Relaxed surfaces of CoPd2Au2 (I4/mmm)

Miller indices refer to the conventional cell with roughly a = 2.8 Å, c = 19.6 Å. A slab's termination, or an adsorbate's site, needn't be the most stable one. Unless it was free, the lattice is the bulk crystal's, which may come from another functional.

A (001) slab (4 Au, 2 Co and 4 Pd atoms), relaxed in r2SCAN:
10
Lattice="2.8196 0 0 0 2.8196 0 0 0 31.4076" pbc="T T F"
Au 0 0 7.203
Pd 1.41 1.41 9.255
Co 0 0 10.907
Pd 1.41 1.41 12.55
Au 0 0 14.618
Au 1.41 1.41 16.79
Pd 0 0 18.857
Co 1.41 1.41 20.5
Pd 0 0 22.153
Au 1.41 1.41 24.205
